Relaxed structures from a DFT study of Si on As's site at the As core of the 90° Shockley partial in GaAs (F-43m)

They can include metastable forms and reference structures, such as a clean host or a free molecule. Learned potentials proposed many of the starting structures, and made any amorphous part.

The defect in the dipole's cell (As287Ga288Si, charge -1), relaxed in r2SCAN:
576
Lattice="19.6274 -19.6999 0.0151 21.968 19.6999 -0.0305 0 0 16.0337" pbc="T T T"
Ga 22.719 -15.997 0.01
As 15.676 -13.536 0.009
As 22.622 -13.54 0.007
Ga 17.996 -12.713 0.011
As 17.968 -10.252 0.008
As 10.981 -10.249 0.02
Ga 20.288 -9.435 0.006
As 20.325 -6.976 0.007
As 27.206 -6.988 0.001
Ga 22.643 -6.152 0.004
Ga 29.51 -6.187 0.022
Ga 8.596 -6.113 0.016
Ga 15.704 -6.138 0
As 8.503 -3.657 0.017
As 22.767 -3.692 0.002
As 29.594 -3.739 0.016
Ga 3.808 -2.865 0.014
Ga 18.192 -2.868 0.001
Ga 25.088 -2.862 -0.005
As 18.535 -0.424 0.001
Ga 1.103 0.414 0.02
As 35.433 2.812 0
As 21.144 2.87 -0.003
As 14.359 3.001 -0.009
Ga 23.477 3.705 -0.006
Ga 37.74 3.701 -0.014
Ga 16.642 3.75 0.001
As 30.601 6.113 0.028
As 16.711 6.185 0.006
As 23.585 6.161 -0.002
Ga 19.005 6.991 -0.002
Ga 25.916 6.975 0.001
Ga 32.939 6.96 -0.002
As 12.133 9.412 -0.012
As 19.023 9.437 0.003
As 25.949 9.437 -0.002
Ga 14.429 10.209 0.027
Ga 21.32 10.264 -0.006
Ga 28.274 10.264 0.009
As 21.28 12.719 -0.01
As 28.247 12.728 -0.007
Ga 16.682 13.472 -0.01
Ga 23.582 13.543 -0.013
As 23.472 15.998 -0.023
Ga 18.842 16.798 -0.023
As 3.446 -0.415 0.077
Ga 7.908 0.399 0.058
Ga 30.603 3.625 0.076
As 14.401 12.645 0.07
Ga 31.89 -2.909 0.211
Ga 13.889 0.618 0.27
Si 32.472 -0.626 0.753
Ga 11.644 0.61 1.303
As 34.701 -0.613 1.739
Ga 12.179 -6.047 1.943
As 12.242 -3.565 1.851
Ga 24.332 0.423 1.933
As 10.97 2.931 1.895
Ga 8.702 7.012 1.945
As 16.976 -16.821 2.007
Ga 19.279 -15.989 2.014
As 19.167 -13.535 2.011
As 26.045 -13.506 1.989
Ga 14.466 -12.747 2.014
Ga 21.473 -12.716 2.009
As 14.466 -10.262 2.008
As 21.439 -10.261 2.007
As 28.306 -10.258 1.989
Ga 30.615 -9.504 2.002
Ga 9.818 -9.386 2.029
Ga 16.8 -9.433 2.014
Ga 23.74 -9.433 2.007
As 30.607 -7.08 2.009
As 16.841 -6.964 2.019
As 23.77 -6.981 2.006
As 9.829 -6.894 2.016
Ga 19.178 -6.152 2.012
Ga 26.076 -6.171 2
As 5.024 -3.668 2.026
As 19.307 -3.692 2.017
As 26.173 -3.717 1.998
Ga 35.098 -3.02 2.01
Ga 21.645 -2.858 2.003
Ga 28.478 -2.922 2.001
Ga 14.686 -2.807 1.979
As 28.793 -0.468 1.962
As 21.974 -0.41 1.985
Ga 17.502 0.411 2.032
Ga 39.266 0.423 1.969
As 4.236 2.872 1.999
As 17.718 2.868 2.005
As 24.641 2.872 1.987
Ga 34.13 3.563 2.002
Ga 20.021 3.697 2.004
Ga 27.017 3.667 1.995
Ga 6.49 3.753 1.96
Ga 13.212 3.821 1.969
As 27.092 6.139 1.999
As 34.1 6.071 1.992
As 13.27 6.239 2.002
As 20.129 6.153 2.003
Ga 29.44 6.947 2.039
Ga 15.575 6.985 2.011
Ga 22.438 6.986 2.002
As 15.581 9.419 2.026
As 22.473 9.444 2
As 29.463 9.436 2.014
Ga 17.87 10.242 2.007
Ga 24.788 10.271 2
As 17.829 12.688 2.005
As 24.761 12.732 1.995
Ga 20.113 13.524 1.995
Ga 27.079 13.571 2.001
As 20.002 15.976 1.982
Ga 22.281 16.816 1.98
As 21.956 19.272 1.983
Ga 32.89 -6.29 2.118
Ga 7.345 -2.79 2.063
As 15.212 -0.398 2.061
Ga 4.647 0.423 2.065
As 31.698 2.763 2.13
As 32.847 -3.872 2.224
As 7.031 -0.337 2.202
Ga 31.087 0.334 2.404
As 11.756 -0.359 3.633
Ga 35.687 0.393 3.838
Ga 11.193 -2.748 3.913
As 38.078 -0.43 3.919
Ga 27.645 0.403 3.906
Ga 9.857 3.802 3.924
As 9.846 6.234 3.942
As 20.437 -16.825 4.016
Ga 22.728 -15.996 4.02
As 15.673 -13.547 4.012
As 22.617 -13.545 4.014
Ga 17.995 -12.721 4.013
Ga 24.908 -12.721 4.008
As 10.982 -10.26 4.025
As 17.97 -10.261 4.012
As 24.865 -10.275 4.008
Ga 27.161 -9.475 3.998
Ga 13.304 -9.387 4.004
Ga 20.289 -9.442 4.011
As 20.328 -6.984 4.011
As 27.159 -7.043 4.006
As 13.324 -6.897 3.982
Ga 29.469 -6.325 4.01
Ga 22.641 -6.154 4.008
Ga 15.681 -6.108 4.021
Ga 8.674 -5.998 4.027
As 29.461 -3.912 3.997
As 36.236 -3.771 4.027
As 22.762 -3.699 4.004
As 15.779 -3.642 4.03
As 8.7 -3.491 4.031
Ga 3.783 -2.876 4.018
Ga 25.078 -2.876 3.998
Ga 18.162 -2.849 4.018
As 3.443 -0.422 4.017
As 25.344 -0.423 3.978
Ga 1.124 0.419 3.993
Ga 14.054 0.397 4.047
Ga 20.875 0.419 4.023
As 28.152 2.828 4.024
As 35.41 2.845 3.983
As 14.285 2.87 3.957
As 21.157 2.871 4.004
As 7.573 2.999 3.99
Ga 16.581 3.683 4.003
Ga 23.491 3.701 3.995
Ga 37.742 3.692 3.973
As 16.682 6.137 4.013
As 23.598 6.163 4
Ga 32.94 6.944 4.003
Ga 12.136 7.019 4.004
Ga 18.981 6.96 4.006
Ga 25.93 6.987 4
As 12.129 9.444 4.01
As 19.011 9.412 4.006
As 25.971 9.458 4
Ga 14.439 10.195 4.04
Ga 21.308 10.25 4.004
Ga 28.302 10.304 4.009
As 21.271 12.705 3.999
As 28.307 12.788 3.999
Ga 16.687 13.483 4.018
Ga 23.571 13.532 3.996
As 23.455 15.986 3.986
Ga 18.847 16.819 3.98
As 18.525 -0.406 4.076
Ga 30.576 3.609 4.119
As 30.596 6.1 4.072
As 14.422 12.62 4.079
Ga 31.676 -3.038 4.23
Ga 8.07 0.609 4.289
As 31.144 -0.635 4.755
Ga 10.309 0.601 5.327
As 28.847 -0.62 5.769
As 34.78 -0.48 5.91
Ga 39.251 0.416 5.923
As 10.94 2.924 5.906
As 16.956 -16.827 6.012
Ga 19.267 -15.999 6.018
As 19.159 -13.542 6.021
As 26.043 -13.503 6.026
Ga 14.505 -12.706 6.016
Ga 21.467 -12.724 6.02
As 21.43 -10.268 6.018
As 28.309 -10.258 6.002
As 14.484 -10.236 6.005
Ga 30.61 -9.479 6.03
Ga 9.819 -9.391 6.029
Ga 16.815 -9.425 6.014
Ga 23.732 -9.444 6.011
As 30.604 -7.051 6.038
As 16.854 -6.965 6.01
As 23.756 -6.994 6.014
As 9.828 -6.899 6.028
Ga 19.188 -6.153 6.014
Ga 26.061 -6.202 6.012
Ga 12.175 -6.05 6.007
As 26.129 -3.757 6.013
As 4.999 -3.698 6.014
As 19.318 -3.697 6.01
As 12.229 -3.563 6.005
Ga 28.429 -3.025 5.985
Ga 21.654 -2.865 6.011
Ga 35.077 -2.944 6.012
Ga 7.305 -2.809 6.013
As 21.987 -0.418 6.021
Ga 24.306 0.436 6.002
As 4.232 2.877 6.013
As 17.697 2.864 6.012
As 24.623 2.882 6.009
Ga 13.231 3.713 5.971
Ga 20.015 3.686 6.005
Ga 26.981 3.697 5.999
Ga 34.235 3.679 6.027
Ga 6.497 3.756 6.019
As 20.124 6.145 6.009
As 34.153 6.147 6.007
As 13.256 6.162 5.992
As 27.08 6.16 6.014
Ga 8.708 7.003 5.963
Ga 15.555 6.957 6.019
Ga 22.436 6.974 6.004
Ga 29.424 6.975 6.046
As 15.575 9.398 6.04
As 22.47 9.433 6.006
As 29.457 9.453 6.022
Ga 17.868 10.22 6.012
Ga 24.785 10.257 6.004
As 17.839 12.664 6.009
As 24.751 12.716 5.998
Ga 20.116 13.528 6.002
Ga 27.066 13.549 5.996
As 20.006 15.985 5.988
Ga 22.286 16.825 5.99
As 21.977 19.285 5.966
Ga 32.901 -6.287 6.091
Ga 14.641 -2.78 6.057
As 6.75 -0.4 6.094
Ga 4.469 0.414 6.055
Ga 17.326 0.419 6.072
As 31.908 2.816 6.143
As 32.865 -3.856 6.169
As 14.932 -0.33 6.198
Ga 32.545 0.426 6.446
As 10.199 -0.386 7.636
Ga 10.814 -2.773 7.912
As 25.508 -0.421 7.943
Ga 27.904 0.414 7.9
Ga 35.926 0.384 7.871
Ga 9.872 3.772 7.926
As 20.429 -16.826 8.025
Ga 22.72 -15.997 8.026
As 15.678 -13.533 8.025
As 22.622 -13.539 8.024
Ga 17.999 -12.712 8.027
Ga 24.905 -12.679 8.017
As 10.981 -10.253 8.036
As 17.968 -10.25 8.024
As 24.878 -10.235 8.017
Ga 13.314 -9.416 8.013
Ga 20.288 -9.435 8.023
Ga 27.183 -9.435 8.006
As 20.325 -6.975 8.024
As 27.203 -6.988 8.018
As 13.355 -6.942 7.99
Ga 22.643 -6.152 8.021
Ga 29.508 -6.197 8.037
Ga 8.596 -6.113 8.033
Ga 15.704 -6.139 8.017
As 36.226 -3.795 8.002
As 8.503 -3.657 8.033
As 15.832 -3.683 8.012
As 22.765 -3.692 8.02
As 29.564 -3.741 8.03
Ga 3.809 -2.864 8.031
Ga 18.192 -2.868 8.019
Ga 25.086 -2.863 8.012
As 18.534 -0.424 8.019
As 38.226 -0.438 7.962
Ga 1.106 0.415 8.037
Ga 20.855 0.421 8.004
As 35.443 2.822 8.015
As 7.629 2.88 7.999
As 21.143 2.87 8.014
As 28.188 2.856 7.982
As 14.36 3 8.008
Ga 16.642 3.749 8.017
Ga 23.475 3.706 8.011
Ga 37.753 3.707 8.002
As 30.603 6.104 8.044
As 9.84 6.206 7.962
As 16.712 6.183 8.023
As 23.584 6.162 8.014
Ga 12.138 6.981 7.993
Ga 19.005 6.99 8.015
Ga 25.914 6.975 8.018
Ga 32.94 6.955 8.013
As 12.133 9.412 8.004
As 19.024 9.435 8.02
As 25.948 9.437 8.015
Ga 14.43 10.207 8.043
Ga 21.321 10.263 8.01
Ga 28.273 10.265 8.026
As 21.281 12.718 8.007
As 28.246 12.729 8.01
Ga 16.687 13.464 8.006
Ga 23.583 13.543 8.004
As 23.474 15.998 7.994
Ga 18.847 16.797 7.994
As 3.448 -0.414 8.095
Ga 7.909 0.399 8.074
Ga 30.593 3.614 8.095
As 14.403 12.644 8.086
Ga 31.877 -3.016 8.233
Ga 13.888 0.618 8.287
As 32.432 -0.625 8.74
Ga 11.644 0.609 9.319
As 34.726 -0.617 9.754
As 12.241 -3.566 9.868
As 10.969 2.931 9.912
As 16.979 -16.818 10.026
Ga 19.283 -15.987 10.031
As 19.169 -13.534 10.028
As 26.045 -13.505 10.006
Ga 14.47 -12.746 10.032
Ga 21.474 -12.715 10.026
As 14.466 -10.262 10.025
As 21.439 -10.26 10.024
As 28.306 -10.256 10.007
Ga 30.616 -9.505 10.02
Ga 9.818 -9.387 10.045
Ga 16.8 -9.433 10.031
Ga 23.741 -9.432 10.025
As 30.607 -7.078 10.027
As 16.841 -6.965 10.036
As 23.771 -6.98 10.024
As 9.829 -6.895 10.032
Ga 19.178 -6.152 10.03
Ga 26.077 -6.172 10.02
Ga 12.179 -6.048 9.959
As 5.025 -3.668 10.043
As 19.307 -3.692 10.035
As 26.17 -3.716 10.017
Ga 35.105 -3.038 10.024
Ga 21.645 -2.858 10.021
Ga 28.477 -2.931 10.035
Ga 14.685 -2.808 9.996
As 28.797 -0.474 9.969
As 21.973 -0.41 10.004
Ga 17.501 0.41 10.05
Ga 24.33 0.425 9.952
Ga 39.269 0.427 9.986
As 4.237 2.872 10.015
As 17.717 2.868 10.022
As 24.639 2.873 10.004
Ga 34.153 3.567 10.024
Ga 20.021 3.698 10.021
Ga 27.015 3.668 10.015
Ga 6.491 3.754 9.977
Ga 13.212 3.82 9.986
As 27.091 6.139 10.016
As 34.101 6.072 10.01
As 13.27 6.238 10.019
As 20.129 6.153 10.02
Ga 8.703 7.013 9.962
Ga 15.575 6.983 10.027
Ga 22.437 6.986 10.02
As 15.582 9.417 10.042
As 22.473 9.444 10.018
As 29.463 9.436 10.028
Ga 17.871 10.24 10.024
Ga 24.788 10.271 10.018
As 17.831 12.686 10.023
As 24.762 12.732 10.012
Ga 20.115 13.523 10.012
Ga 27.079 13.572 10.017
As 20.004 15.975 9.999
Ga 22.283 16.815 9.996
As 21.958 19.272 10
Ga 32.892 -6.297 10.134
Ga 7.345 -2.79 10.08
As 15.211 -0.398 10.078
Ga 4.649 0.424 10.081
Ga 29.439 6.948 10.053
As 7.033 -0.337 10.219
As 31.708 2.77 10.151
As 32.852 -3.867 10.262
Ga 31.045 0.388 10.489
As 11.755 -0.359 11.65
Ga 11.192 -2.748 11.929
As 38.076 -0.432 11.928
Ga 27.656 0.402 11.928
Ga 35.686 0.403 11.909
Ga 9.857 3.802 11.941
As 20.438 -16.824 12.034
Ga 22.729 -15.995 12.038
As 15.674 -13.545 12.031
As 22.618 -13.544 12.031
Ga 17.996 -12.72 12.031
Ga 24.909 -12.72 12.025
As 10.982 -10.26 12.042
As 17.971 -10.26 12.03
As 24.866 -10.274 12.026
Ga 27.162 -9.474 12.016
Ga 13.305 -9.386 12.021
Ga 20.29 -9.441 12.029
As 20.329 -6.983 12.028
As 27.162 -7.04 12.024
As 13.324 -6.897 11.999
Ga 29.472 -6.324 12.032
Ga 22.642 -6.153 12.026
Ga 15.681 -6.108 12.038
Ga 8.674 -5.998 12.043
As 29.469 -3.91 12.024
As 36.234 -3.769 12.05
As 22.764 -3.697 12.022
As 15.779 -3.642 12.047
As 8.7 -3.491 12.047
Ga 3.783 -2.876 12.035
Ga 25.081 -2.875 12.019
Ga 18.162 -2.849 12.036
As 3.444 -0.421 12.033
As 25.352 -0.421 11.992
Ga 1.126 0.42 12.009
Ga 20.874 0.42 12.041
As 28.155 2.83 12.041
As 14.285 2.87 11.974
As 21.157 2.871 12.021
As 35.412 2.851 12.012
As 7.573 2.999 12.007
Ga 16.58 3.683 12.02
Ga 23.49 3.701 12.013
Ga 37.747 3.694 11.994
As 16.681 6.138 12.029
As 9.846 6.234 11.959
As 23.598 6.164 12.017
Ga 32.941 6.945 12.025
Ga 12.136 7.019 12.02
Ga 18.981 6.961 12.023
Ga 25.93 6.987 12.018
As 12.129 9.444 12.028
As 19.011 9.413 12.024
As 25.971 9.458 12.017
Ga 21.308 10.25 12.022
Ga 28.302 10.304 12.025
As 21.271 12.705 12.016
As 28.307 12.788 12.015
Ga 16.686 13.483 12.035
Ga 23.572 13.532 12.013
As 23.455 15.986 12.003
Ga 18.847 16.816 11.996
As 18.524 -0.406 12.094
Ga 14.054 0.397 12.064
As 30.595 6.105 12.083
Ga 14.439 10.194 12.054
As 14.422 12.62 12.095
Ga 30.579 3.619 12.15
Ga 31.68 -3.029 12.278
Ga 8.07 0.609 12.306
As 31.182 -0.618 12.812
Ga 10.309 0.601 13.344
As 28.864 -0.623 13.783
As 34.747 -0.482 13.94
Ga 39.251 0.416 13.942
As 10.94 2.924 13.923
As 16.955 -16.827 14.032
Ga 19.266 -15.999 14.036
As 19.159 -13.542 14.038
As 26.043 -13.504 14.043
Ga 14.504 -12.704 14.035
Ga 21.467 -12.724 14.037
As 21.431 -10.268 14.035
As 28.308 -10.259 14.02
As 14.484 -10.234 14.022
Ga 30.609 -9.48 14.048
Ga 9.819 -9.39 14.046
Ga 16.815 -9.424 14.032
Ga 23.733 -9.443 14.028
As 16.855 -6.964 14.027
As 23.757 -6.993 14.031
As 9.828 -6.899 14.045
Ga 19.188 -6.152 14.031
Ga 26.063 -6.2 14.031
Ga 12.175 -6.05 14.024
As 26.135 -3.754 14.031
As 4.999 -3.698 14.031
As 19.318 -3.697 14.027
As 12.229 -3.563 14.022
Ga 28.44 -3.028 14.02
Ga 21.655 -2.864 14.028
Ga 35.066 -2.937 14.033
Ga 7.305 -2.809 14.03
As 21.99 -0.417 14.036
Ga 24.31 0.436 14.018
As 4.232 2.877 14.03
As 17.696 2.864 14.029
As 24.624 2.882 14.025
Ga 13.231 3.714 13.988
Ga 20.014 3.686 14.022
Ga 26.984 3.695 14.021
Ga 6.497 3.756 14.036
As 20.124 6.146 14.026
As 34.153 6.15 14.027
As 13.256 6.163 14.008
As 27.081 6.159 14.03
Ga 8.708 7.003 13.98
Ga 15.555 6.959 14.035
Ga 22.436 6.975 14.021
As 22.47 9.433 14.023
As 29.457 9.454 14.037
Ga 17.867 10.222 14.029
Ga 24.785 10.257 14.021
As 17.837 12.667 14.028
As 24.751 12.716 14.015
Ga 20.114 13.528 14.018
Ga 27.066 13.548 14.013
As 20.005 15.985 14.005
Ga 22.285 16.825 14.006
As 21.978 19.285 13.979
As 30.604 -7.053 14.059
Ga 32.899 -6.285 14.108
Ga 14.641 -2.779 14.074
As 6.75 -0.4 14.111
Ga 4.469 0.414 14.072
Ga 17.325 0.419 14.09
Ga 34.221 3.681 14.054
Ga 29.424 6.977 14.064
As 15.574 9.4 14.056
As 32.861 -3.865 14.205
As 14.931 -0.33 14.215
As 31.898 2.822 14.152
Ga 32.514 0.436 14.601
As 10.199 -0.385 15.653
Ga 10.814 -2.772 15.929
Ga 27.913 0.412 15.921
Ga 35.92 0.363 15.9
Ga 9.872 3.772 15.943
As 20.428 -16.827 16.043
Ga 24.904 -12.679 16.034
As 24.878 -10.235 16.034
Ga 13.314 -9.414 16.031
Ga 27.183 -9.433 16.023
As 13.355 -6.941 16.007
As 36.221 -3.789 16.022
As 15.832 -3.682 16.029
As 25.512 -0.421 15.957
As 38.227 -0.439 15.974
Ga 20.857 0.421 16.019
As 7.629 2.88 16.016
As 28.194 2.856 15.999
As 9.84 6.205 15.979
Ga 12.138 6.982 16.01
